Relaxed surfaces of Zr8O3N (C2/m)

Miller indices refer to the conventional cell with roughly a = 10.4 Å, b = 6.6 Å, c = 7.7 Å, beta = 132.2°. A slab's termination, or an adsorbate's site, needn't be the most stable one. Unless it was free, the lattice is the bulk crystal's, which may come from another functional.

A (11-1) slab (2 N, 6 O and 16 Zr atoms), relaxed in RPBE with the first 12 atoms held:
24
Lattice="6.1882 0 0 -1.7784 6.3912 0 0 0 22.9828" pbc="T T F"
O 2.547 2.43 6.331
O 1.657 5.632 6.313
Zr 1.515 0.424 6.422
Zr 0.633 3.625 6.416
Zr 4.532 1.258 6.788
Zr 3.645 4.466 6.77
Zr 2.431 2.375 8.814
Zr 1.524 5.622 8.812
N 4.408 1.229 9.005
O 3.519 4.424 9.005
Zr 0.196 0.082 9.196
Zr -0.675 3.226 9.197
Zr 4.138 1.151 11.269
Zr 3.226 4.344 11.31
O 5.268 3.199 11.508
O 4.386 6.374 11.509
Zr 1.109 2.033 11.722
Zr 0.22 5.224 11.713
Zr 5.172 3.191 13.74
Zr 4.286 6.325 13.748
Zr 2.816 0.753 14.113
Zr 1.934 4.014 14.112
N 0.03 5.172 14.112
O 0.942 1.987 14.205

A (11-1) slab (2 N, 6 O and 16 Zr atoms), relaxed in RPBE with the first 12 atoms held:
24
Lattice="6.1882 0 0 -1.7784 6.3912 0 0 0 22.9828" pbc="T T F"
O 0.976 1.994 6.266
N 0.064 5.18 6.336
Zr 2.849 0.761 6.356
Zr 1.966 4.018 6.351
Zr 5.205 3.199 6.718
Zr 4.319 6.332 6.713
Zr 0.231 5.222 8.724
Zr 1.142 2.04 8.773
O 0 0 8.961
O -0.889 3.196 8.961
Zr 3.268 4.351 9.148
Zr 4.179 1.169 9.197
Zr 0.237 0.101 11.265
Zr -0.626 3.236 11.267
O 3.56 4.429 11.449
N 4.443 1.242 11.456
Zr 2.453 2.386 11.656
Zr 1.548 5.618 11.66
Zr 4.569 1.267 13.671
Zr 3.687 4.477 13.686
Zr 1.552 0.43 14.047
O 2.588 2.438 14.133
Zr 0.673 3.632 14.055
O 1.697 5.641 14.151

A (11-1) slab with CO added as an adsorbate (1 C, 2 N, 7 O and 16 Zr atoms), relaxed in RPBE with the first 12 atoms held:
26
Lattice="6.1882 0 0 -1.7784 6.3912 0 0 0 22.9828" pbc="T T F"
O 2.547 2.43 6.331
O 1.657 5.632 6.313
Zr 1.515 0.424 6.422
Zr 0.633 3.625 6.416
Zr 4.532 1.258 6.788
Zr 3.645 4.466 6.77
Zr 2.431 2.375 8.814
Zr 1.524 5.622 8.812
N 4.408 1.229 9.005
O 3.519 4.424 9.005
Zr 0.196 0.082 9.196
Zr -0.675 3.226 9.197
Zr 4.157 1.141 11.285
Zr 3.236 4.343 11.328
O 5.263 3.223 11.531
O -1.769 6.368 11.532
Zr 1.11 2.054 11.722
Zr 0.248 5.237 11.675
Zr 5.138 3.105 13.717
Zr 4.186 6.292 13.8
N -0.082 5.155 13.938
O 0.955 1.982 14.108
Zr 2.831 0.762 14.177
Zr 1.904 4.153 14.294
C 2.575 5.882 15.281
O 4.771 0.807 15.43

A (11-1) slab with CO added as an adsorbate (1 C, 2 N, 7 O and 16 Zr atoms), relaxed in RPBE with the first 12 atoms held:
26
Lattice="6.1882 0 0 -1.7784 6.3912 0 0 0 22.9828" pbc="T T F"
O 0.976 1.994 6.266
N 0.064 5.18 6.336
Zr 2.849 0.761 6.356
Zr 1.966 4.018 6.351
Zr 5.205 3.199 6.718
Zr 4.319 6.332 6.713
Zr 0.231 5.222 8.724
Zr 1.142 2.04 8.773
O 0 0 8.961
O -0.889 3.196 8.961
Zr 3.268 4.351 9.148
Zr 4.179 1.169 9.197
Zr 0.229 0.077 11.297
Zr -0.651 3.242 11.279
N 4.43 1.248 11.472
O 3.51 4.409 11.516
Zr 2.423 2.375 11.633
Zr 1.527 5.636 11.634
Zr 4.669 1.262 13.633
Zr 3.788 4.47 13.768
O 1.776 5.698 13.905
O 2.663 2.485 14.037
Zr 1.535 0.453 14.17
Zr 0.608 3.749 14.22
C -0.812 4.893 15.247
O 4.326 5.758 15.459

A (11-1) slab with CO added as an adsorbate (1 C, 2 N, 7 O and 16 Zr atoms), relaxed in RPBE with the first 12 atoms held:
26
Lattice="6.1882 0 0 -1.7784 6.3912 0 0 0 22.9828" pbc="T T F"
O 2.547 2.43 6.331
O 1.657 5.632 6.313
Zr 1.515 0.424 6.422
Zr 0.633 3.625 6.416
Zr 4.532 1.258 6.788
Zr 3.645 4.466 6.77
Zr 2.431 2.375 8.814
Zr 1.524 5.622 8.812
N 4.408 1.229 9.005
O 3.519 4.424 9.005
Zr 0.196 0.082 9.196
Zr -0.675 3.226 9.197
Zr 4.177 1.177 11.26
Zr 3.273 4.308 11.352
O -1.76 6.363 11.48
Zr 1.095 2.052 11.591
O 5.284 3.217 11.583
Zr 0.262 5.288 11.703
Zr 4.203 6.24 13.674
Zr -0.837 3.098 13.86
N -0.038 5.335 14.008
Zr 2.493 1.122 14.203
Zr 1.897 4.422 14.298
C 4.623 1.318 14.722
O 1.291 2.653 15.008
O 4.274 0.038 15.202

A (11-1) slab with H added as an adsorbate (1 H, 2 N, 6 O and 16 Zr atoms), relaxed in RPBE with the first 12 atoms held:
25
Lattice="6.1882 0 0 -1.7784 6.3912 0 0 0 22.9828" pbc="T T F"
O 2.547 2.43 6.331
O 1.657 5.632 6.313
Zr 1.515 0.424 6.422
Zr 0.633 3.625 6.416
Zr 4.532 1.258 6.788
Zr 3.645 4.466 6.77
Zr 2.431 2.375 8.814
Zr 1.524 5.622 8.812
N 4.408 1.229 9.005
O 3.519 4.424 9.005
Zr 0.196 0.082 9.196
Zr -0.675 3.226 9.197
Zr 4.138 1.157 11.26
Zr 3.227 4.34 11.303
O 5.269 3.198 11.511
O 4.397 6.383 11.519
Zr 1.109 2.039 11.722
Zr 0.227 5.231 11.711
Zr 5.155 3.201 13.734
Zr 4.248 6.303 13.735
Zr 2.791 0.767 14.146
Zr 1.924 4.029 14.129
N -0.008 5.187 14.092
O 0.951 2.002 14.16
H 2.547 5.898 14.91

A (11-1) slab with H added as an adsorbate (1 H, 2 N, 6 O and 16 Zr atoms), relaxed in RPBE with the first 12 atoms held:
25
Lattice="6.1882 0 0 -1.7784 6.3912 0 0 0 22.9828" pbc="T T F"
O 0.976 1.994 6.266
N 0.064 5.18 6.336
Zr 2.849 0.761 6.356
Zr 1.966 4.018 6.351
Zr 5.205 3.199 6.718
Zr 4.319 6.332 6.713
Zr 0.231 5.222 8.724
Zr 1.142 2.04 8.773
O 0 0 8.961
O -0.889 3.196 8.961
Zr 3.268 4.351 9.148
Zr 4.179 1.169 9.197
Zr 0.24 0.108 11.258
Zr -0.625 3.236 11.255
N 4.444 1.245 11.458
O 3.549 4.421 11.45
Zr 2.45 2.383 11.657
Zr 1.545 5.616 11.67
Zr 4.59 1.273 13.667
Zr 3.712 4.485 13.662
Zr 1.56 0.428 14.067
O 2.567 2.436 14.092
Zr 0.679 3.623 14.086
O 1.729 5.64 14.141
H -0.81 4.943 14.85

A (11-1) slab with OH added as an adsorbate (1 H, 2 N, 7 O and 16 Zr atoms), relaxed in RPBE with the first 12 atoms held:
26
Lattice="6.1882 0 0 -1.7784 6.3912 0 0 0 22.9828" pbc="T T F"
O 2.547 2.43 6.331
O 1.657 5.632 6.313
Zr 1.515 0.424 6.422
Zr 0.633 3.625 6.416
Zr 4.532 1.258 6.788
Zr 3.645 4.466 6.77
Zr 2.431 2.375 8.814
Zr 1.524 5.622 8.812
N 4.408 1.229 9.005
O 3.519 4.424 9.005
Zr 0.196 0.082 9.196
Zr -0.675 3.226 9.197
Zr 4.135 1.149 11.265
Zr 3.22 4.341 11.3
O -0.892 3.202 11.532
O 4.385 6.381 11.499
Zr 1.131 2.039 11.737
Zr 0.223 5.229 11.696
Zr 5.076 3.199 13.722
Zr 4.262 6.322 13.696
N -0.001 5.151 14.067
Zr 2.81 0.726 14.156
O 0.843 1.96 14.159
Zr 1.894 4.017 14.162
O 3.446 2.648 15.271
H 3.632 2.711 16.22

A (11-1) slab with OH added as an adsorbate (1 H, 2 N, 7 O and 16 Zr atoms), relaxed in RPBE with the first 12 atoms held:
26
Lattice="6.1882 0 0 -1.7784 6.3912 0 0 0 22.9828" pbc="T T F"
O 0.976 1.994 6.266
N 0.064 5.18 6.336
Zr 2.849 0.761 6.356
Zr 1.966 4.018 6.351
Zr 5.205 3.199 6.718
Zr 4.319 6.332 6.713
Zr 0.231 5.222 8.724
Zr 1.142 2.04 8.773
O 0 0 8.961
O -0.889 3.196 8.961
Zr 3.268 4.351 9.148
Zr 4.179 1.169 9.197
Zr 0.254 0.109 11.254
Zr -0.611 3.241 11.256
N 4.447 1.244 11.442
O 3.55 4.427 11.434
Zr 2.457 2.388 11.653
Zr 1.534 5.614 11.694
Zr 4.619 1.274 13.628
Zr 3.742 4.509 13.617
Zr 1.572 0.462 14.101
O 2.597 2.423 14.098
Zr 0.72 3.595 14.116
O 1.817 5.675 14.152
O -0.781 4.942 15.211
H -0.955 4.908 16.165

A (11-1) slab with S added as an adsorbate (2 N, 6 O, 1 S and 16 Zr atoms), relaxed in RPBE with the first 12 atoms held:
25
Lattice="6.1882 0 0 -1.7784 6.3912 0 0 0 22.9828" pbc="T T F"
O 0.976 1.994 6.266
N 0.064 5.18 6.336
Zr 2.849 0.761 6.356
Zr 1.966 4.018 6.351
Zr 5.205 3.199 6.718
Zr 4.319 6.332 6.713
Zr 0.231 5.222 8.724
Zr 1.142 2.04 8.773
O 0 0 8.961
O -0.889 3.196 8.961
Zr 3.268 4.351 9.148
Zr 4.179 1.169 9.197
Zr 0.245 0.101 11.262
Zr -0.626 3.248 11.267
N 4.444 1.238 11.451
O 3.535 4.428 11.459
Zr 2.447 2.379 11.647
Zr 1.518 5.61 11.664
Zr 4.621 1.284 13.626
Zr 3.731 4.505 13.684
O 1.825 5.677 14.028
Zr 1.569 0.448 14.128
O 2.616 2.426 14.084
Zr 0.711 3.588 14.144
S -0.936 4.878 15.672

A (11-1) slab with S added as an adsorbate (2 N, 6 O, 1 S and 16 Zr atoms), relaxed in RPBE with the first 12 atoms held:
25
Lattice="6.1882 0 0 -1.7784 6.3912 0 0 0 22.9828" pbc="T T F"
O 2.547 2.43 6.331
O 1.657 5.632 6.313
Zr 1.515 0.424 6.422
Zr 0.633 3.625 6.416
Zr 4.532 1.258 6.788
Zr 3.645 4.466 6.77
Zr 2.431 2.375 8.814
Zr 1.524 5.622 8.812
N 4.408 1.229 9.005
O 3.519 4.424 9.005
Zr 0.196 0.082 9.196
Zr -0.675 3.226 9.197
Zr 4.146 1.147 11.272
Zr 3.226 4.344 11.316
O 5.272 3.204 11.5
O 4.403 6.382 11.524
Zr 1.118 2.046 11.703
Zr 0.249 5.235 11.7
Zr 5.142 3.168 13.686
Zr 4.244 6.279 13.766
N -0.026 5.156 13.987
Zr 2.782 0.761 14.207
O 0.92 1.981 14.155
Zr 1.911 4.004 14.202
S 2.711 5.97 15.735

A (11-1) slab with Cl added as an adsorbate (1 Cl, 2 N, 6 O and 16 Zr atoms), relaxed in RPBE with the first 12 atoms held:
25
Lattice="6.1882 0 0 -1.7784 6.3912 0 0 0 22.9828" pbc="T T F"
O 2.547 2.43 6.331
O 1.657 5.632 6.313
Zr 1.515 0.424 6.422
Zr 0.633 3.625 6.416
Zr 4.532 1.258 6.788
Zr 3.645 4.466 6.77
Zr 2.431 2.375 8.814
Zr 1.524 5.622 8.812
N 4.408 1.229 9.005
O 3.519 4.424 9.005
Zr 0.196 0.082 9.196
Zr -0.675 3.226 9.197
Zr 4.131 1.146 11.265
Zr 3.221 4.337 11.299
O 5.285 3.204 11.514
O 4.38 6.375 11.499
Zr 1.123 2.04 11.749
Zr 0.223 5.224 11.694
Zr 5.123 3.199 13.712
Zr 4.248 6.321 13.701
N 0.003 5.163 14.054
Zr 2.794 0.703 14.164
O 0.858 1.935 14.172
Zr 1.885 4.031 14.163
Cl 3.537 2.664 15.856

A (11-1) slab with Cl added as an adsorbate (1 Cl, 2 N, 6 O and 16 Zr atoms), relaxed in RPBE with the first 12 atoms held:
25
Lattice="6.1882 0 0 -1.7784 6.3912 0 0 0 22.9828" pbc="T T F"
O 0.976 1.994 6.266
N 0.064 5.18 6.336
Zr 2.849 0.761 6.356
Zr 1.966 4.018 6.351
Zr 5.205 3.199 6.718
Zr 4.319 6.332 6.713
Zr 0.231 5.222 8.724
Zr 1.142 2.04 8.773
O 0 0 8.961
O -0.889 3.196 8.961
Zr 3.268 4.351 9.148
Zr 4.179 1.169 9.197
Zr 0.254 0.108 11.254
Zr -0.616 3.242 11.256
N 4.448 1.243 11.442
O 3.555 4.428 11.421
Zr 2.459 2.396 11.648
Zr 1.537 5.613 11.699
Zr 4.622 1.277 13.634
Zr 3.692 4.491 13.619
Zr 1.574 0.482 14.1
O 2.594 2.417 14.089
Zr 0.725 3.584 14.115
O 1.785 5.698 14.144
Cl -0.891 4.919 15.793

A (11-1) slab with N added as an adsorbate (3 N, 6 O and 16 Zr atoms), relaxed in RPBE with the first 12 atoms held:
25
Lattice="6.1882 0 0 -1.7784 6.3912 0 0 0 22.9828" pbc="T T F"
O 0.976 1.994 6.266
N 0.064 5.18 6.336
Zr 2.849 0.761 6.356
Zr 1.966 4.018 6.351
Zr 5.205 3.199 6.718
Zr 4.319 6.332 6.713
Zr 0.231 5.222 8.724
Zr 1.142 2.04 8.773
O 0 0 8.961
O -0.889 3.196 8.961
Zr 3.268 4.351 9.148
Zr 4.179 1.169 9.197
Zr 0.228 0.08 11.276
Zr -0.627 3.249 11.286
N 4.448 1.241 11.444
O 3.505 4.42 11.492
Zr 1.514 5.625 11.648
Zr 2.451 2.377 11.65
Zr 4.612 1.281 13.604
Zr 3.854 4.5 13.785
O 1.861 5.64 13.974
Zr 1.544 0.41 14.144
O 2.657 2.506 14.083
Zr 0.663 3.693 14.173
N -0.793 4.96 14.999

A (11-1) slab with N added as an adsorbate (3 N, 6 O and 16 Zr atoms), relaxed in RPBE with the first 12 atoms held:
25
Lattice="6.1882 0 0 -1.7784 6.3912 0 0 0 22.9828" pbc="T T F"
O 2.547 2.43 6.331
O 1.657 5.632 6.313
Zr 1.515 0.424 6.422
Zr 0.633 3.625 6.416
Zr 4.532 1.258 6.788
Zr 3.645 4.466 6.77
Zr 2.431 2.375 8.814
Zr 1.524 5.622 8.812
N 4.408 1.229 9.005
O 3.519 4.424 9.005
Zr 0.196 0.082 9.196
Zr -0.675 3.226 9.197
Zr 4.14 1.144 11.283
Zr 3.228 4.356 11.327
O 5.256 3.205 11.489
O -1.769 6.389 11.524
Zr 1.116 2.045 11.714
Zr 0.24 5.231 11.704
Zr 5.153 3.159 13.661
Zr 4.133 6.291 13.839
N -0.055 5.141 13.973
Zr 2.842 0.66 14.232
O 0.868 1.926 14.162
Zr 1.935 4.054 14.223
N 2.578 5.864 15.066

A (11-1) slab with Zr4 beyond the crystal's formula (3 N, 9 O and 28 Zr atoms), relaxed in r2SCAN:
40
Lattice="6.1417 0 0 -1.7552 6.3323 0 0 0 30.4278" pbc="T T F"
Zr 1.568 0.452 7.644
O 2.603 2.443 7.594
O 1.732 5.604 7.615
Zr 0.714 3.625 7.651
Zr 3.72 4.446 7.992
Zr 4.552 1.264 8.052
Zr 2.429 2.354 10.032
Zr 1.524 5.581 10.032
N 4.419 1.231 10.232
Zr 0.232 0.106 10.423
Zr -0.621 3.203 10.419
Zr 4.163 1.162 12.46
Zr 3.261 4.321 12.571
O 0.012 0.015 12.743
O -0.872 3.162 12.742
Zr 1.143 2.025 12.904
Zr 0.224 5.167 12.937
Zr 5.035 3.129 15.044
Zr 4.183 6.251 15.036
O 0.883 1.947 15.214
N 0.005 5.113 15.214
Zr 2.872 0.764 15.384
Zr 1.97 3.974 15.392
Zr 0.623 1.868 17.523
Zr -0.213 5.059 17.491
O 2.638 0.731 17.685
O 1.754 3.878 17.685
Zr 2.891 5.905 17.856
Zr 3.744 2.731 17.968
Zr 2.387 0.69 20.008
Zr 1.534 3.787 20.005
N 3.489 2.662 20.196
Zr 5.479 1.539 20.396
Zr 4.628 4.645 20.396
Zr 3.356 2.629 22.376
Zr 2.433 5.779 22.436
Zr 1.052 0.268 22.776
O 5.305 1.45 22.833
Zr 0.198 3.441 22.783
O 4.421 4.622 22.812

A (11-1) slab with Zr8O2 beyond the crystal's formula (4 N, 14 O and 40 Zr atoms), relaxed in r2SCAN:
58
Lattice="6.1417 0 0 2.6312 12.6646 0 0 0 25.4374" pbc="T T F"
Zr 1.543 0.457 7.648
O 2.588 2.438 7.624
O 1.707 5.611 7.605
O 6.974 8.768 7.608
Zr 5.083 9.945 7.646
O 6.096 11.928 7.622
Zr 6.817 3.623 7.657
Zr 5.924 6.766 7.66
Zr 4.545 1.231 8.043
Zr 3.678 4.455 8.01
Zr 2.777 7.621 8.044
Zr 8.089 10.774 8.032
Zr 2.421 2.381 10.045
Zr 1.545 5.565 10.036
Zr 6.804 8.684 10.031
Zr 5.871 11.929 10.034
N 4.397 1.265 10.221
O 3.542 4.393 10.232
N 2.664 7.544 10.231
Zr 0.213 0.112 10.427
Zr 5.529 3.225 10.429
Zr 4.641 6.425 10.437
Zr 3.77 9.52 10.427
Zr 4.179 1.164 12.472
Zr 3.251 4.308 12.526
Zr 2.382 7.502 12.469
Zr 7.635 10.661 12.546
O 0 0 12.719
O 5.27 3.177 12.715
O 4.386 6.332 12.719
O 3.503 9.488 12.722
Zr 1.138 2.004 12.892
Zr 5.522 8.357 12.912
Zr 6.391 5.163 12.968
Zr 4.594 11.5 12.965
Zr 5.003 3.145 15.011
Zr 4.132 6.24 15
Zr 3.244 9.439 15.008
Zr 8.56 12.552 15.01
N 6.109 5.12 15.207
O 5.231 8.272 15.205
N 4.376 11.4 15.216
Zr 2.902 0.736 15.403
Zr 1.969 3.98 15.406
Zr 7.228 7.099 15.402
Zr 6.352 10.284 15.393
Zr 0.684 1.891 17.406
Zr 5.996 5.044 17.393
Zr 5.095 8.21 17.428
Zr 4.228 11.433 17.394
O 2.677 0.736 17.816
Zr 3.69 2.719 17.791
O 1.799 3.896 17.829
Zr 2.849 5.899 17.777
O 7.066 7.054 17.832
Zr 1.956 9.041 17.78
O 6.185 10.227 17.814
Zr 7.23 12.208 17.789

A (11-1) slab with Zr4O2 beyond the crystal's formula (2 N, 8 O and 20 Zr atoms), relaxed in r2SCAN:
30
Lattice="6.1417 0 0 -1.7552 6.3323 0 0 0 25.4374" pbc="T T F"
O 2.561 2.412 7.612
Zr 0.654 3.594 7.65
O 1.682 5.586 7.598
Zr 1.52 0.421 7.657
Zr 4.523 1.249 8.029
Zr 3.655 4.432 8.018
Zr 2.426 2.364 10.041
Zr 1.534 5.556 10.037
N 4.402 1.226 10.222
O 3.527 4.383 10.235
Zr 0.233 0.094 10.434
Zr -0.622 3.208 10.432
Zr 4.144 1.152 12.481
Zr 3.247 4.31 12.529
O 0 0 12.719
O -0.878 3.166 12.719
Zr 1.139 2.022 12.909
Zr 0.242 5.181 12.957
Zr 5.008 3.125 15.006
Zr 4.153 6.238 15.004
O 0.859 1.949 15.203
N -0.015 5.107 15.215
Zr 2.852 0.776 15.4
Zr 1.961 3.969 15.396
Zr 0.731 1.901 17.419
Zr -0.137 5.084 17.409
O 2.704 0.746 17.84
Zr 3.732 2.739 17.788
O 1.826 3.921 17.825
Zr 2.867 5.911 17.781

A (11-1) slab with Zr24O10 beyond the crystal's formula (2 N, 16 O and 40 Zr atoms), relaxed in r2SCAN:
58
Lattice="6.1417 0 0 2.6312 12.6646 0 0 0 25.4374" pbc="T T F"
Zr 1.568 0.43 7.64
O 2.583 2.414 7.603
Zr 6.808 3.617 7.645
O 1.719 5.61 7.639
O 6.985 8.757 7.629
O 6.095 11.935 7.589
Zr 5.928 6.773 7.679
Zr 5.067 9.924 7.659
Zr 3.686 4.367 8.04
Zr 2.791 7.6 8.022
Zr 8.044 10.831 8.037
Zr 4.577 1.272 8.065
Zr 2.364 2.404 10.018
Zr 6.823 8.698 10.045
Zr 5.907 11.849 10.02
Zr 1.522 5.568 10.06
O 3.519 4.431 10.235
N 2.653 7.557 10.211
O 7.94 10.701 10.24
Zr 0.28 0.048 10.435
Zr 5.518 3.268 10.434
Zr 4.632 6.441 10.443
Zr 3.793 9.537 10.436
Zr 4.132 1.159 12.515
Zr 3.285 4.317 12.516
Zr 2.388 7.481 12.484
Zr 7.627 10.663 12.507
O 5.264 3.166 12.719
O 4.388 6.341 12.719
O 3.509 9.498 12.719
O 2.629 12.656 12.718
Zr 1.101 2.016 12.922
Zr 6.396 5.173 12.923
Zr 5.533 8.334 12.93
Zr 4.629 11.516 12.953
Zr 5.01 3.064 15.003
Zr 4.106 6.284 15.002
Zr 3.224 9.46 15.001
Zr 8.527 12.556 14.994
O 0.867 1.901 15.202
O 5.219 8.296 15.197
N 4.365 11.44 15.227
Zr 2.864 0.765 15.377
Zr 2.022 3.928 15.419
Zr 7.253 7.148 15.417
Zr 6.336 10.298 15.392
Zr 0.7 1.965 17.397
Zr 5.951 5.06 17.372
Zr 5.115 8.166 17.4
Zr 4.227 11.397 17.415
O 2.668 0.722 17.798
Zr 3.721 2.715 17.792
O 1.803 3.918 17.834
Zr 2.818 5.902 17.798
O 7.064 7.062 17.848
Zr 1.95 9.073 17.779
O 6.175 10.24 17.809
Zr 7.231 12.224 17.758

A (11-1) slab with Zr20O8 beyond the crystal's formula (1 N, 11 O and 28 Zr atoms), relaxed in r2SCAN:
40
Lattice="6.1417 0 0 -1.7552 6.3323 0 0 0 30.4278" pbc="T T F"
O 2.605 2.399 7.609
Zr 0.7 3.587 7.645
O 1.721 5.585 7.582
Zr 1.585 0.416 7.656
Zr 4.591 1.25 8.021
Zr 3.679 4.429 8.049
Zr 2.413 2.371 10.023
Zr 1.534 5.496 10.028
O 3.557 4.376 10.252
Zr 0.264 0.057 10.427
Zr -0.603 3.249 10.427
Zr 3.276 4.307 12.506
Zr 4.148 1.142 12.561
O 0.006 0.001 12.742
O -0.863 3.16 12.742
Zr 1.128 2.01 12.887
Zr 0.243 5.187 12.949
Zr 5.04 3.121 15.045
Zr 4.176 6.245 15.045
O 0.883 1.947 15.214
N 0.005 5.113 15.214
Zr 2.868 0.772 15.383
Zr 1.976 3.98 15.382
Zr 0.638 1.883 17.541
Zr -0.232 5.038 17.479
O 2.629 0.733 17.686
O 1.76 3.892 17.686
Zr 3.759 2.751 17.866
Zr 2.877 5.919 17.922
Zr 2.369 0.644 20.001
Zr 1.502 3.836 20
O 2.595 5.85 20.175
Zr 5.495 1.522 20.405
Zr 4.618 4.729 20.4
Zr 3.317 2.643 22.406
Zr 2.473 5.797 22.379
Zr 1.066 0.306 22.783
O 5.303 1.494 22.819
Zr 0.181 3.477 22.771
O 4.431 4.64 22.845

A (11-1) slab with Zr8O2 beyond the crystal's formula (4 N, 14 O and 40 Zr atoms), relaxed in r2SCAN:
58
Lattice="6.1417 0 0 2.6312 12.6646 0 0 0 25.4374" pbc="T T F"
O 2.587 2.426 7.63
Zr 6.754 3.567 7.646
Zr 5.888 6.788 7.611
O 6.998 8.778 7.635
O 6.089 11.931 7.603
Zr 1.531 0.425 7.658
Zr 5.051 9.939 7.661
Zr 3.759 4.396 7.979
Zr 2.864 7.629 7.995
Zr 8.058 10.792 8.034
Zr 4.545 1.246 8.053
Zr 2.42 2.376 10.041
Zr 1.517 5.566 10.01
Zr 6.817 8.684 10.031
Zr 5.925 11.891 10.05
N 4.409 1.228 10.246
O 3.525 4.383 10.23
N 2.65 7.569 10.21
O 7.921 10.717 10.247
Zr 0.244 0.098 10.442
Zr 5.512 3.21 10.437
Zr 4.598 6.418 10.413
Zr 3.766 9.544 10.437
Zr 4.135 1.148 12.498
Zr 3.249 4.31 12.526
Zr 2.391 7.485 12.472
Zr 7.628 10.647 12.537
O 5.264 3.166 12.719
O 4.39 6.337 12.715
O 3.509 9.498 12.719
O 8.769 12.66 12.723
Zr 1.138 2.022 12.912
Zr 6.393 5.184 12.94
Zr 5.532 8.35 12.901
Zr 4.627 11.512 12.966
Zr 5.016 3.123 15.001
Zr 4.142 6.234 14.995
Zr 3.251 9.452 15.001
Zr 8.562 12.579 15.025
O 0.861 1.949 15.207
N 6.119 5.105 15.191
O 5.239 8.279 15.191
N 4.368 11.428 15.227
Zr 2.87 0.767 15.428
Zr 1.966 3.956 15.397
Zr 7.234 7.106 15.387
Zr 6.342 10.313 15.406
Zr 5.983 5.087 17.384
Zr 5.101 8.205 17.403
Zr 4.154 11.368 17.443
Zr 0.628 1.937 17.459
Zr 3.775 2.765 17.791
O 1.799 3.906 17.808
Zr 2.855 5.907 17.78
O 7.071 7.066 17.835
Zr 1.967 9.058 17.777
O 6.161 10.219 17.802
Zr 7.271 12.209 17.827
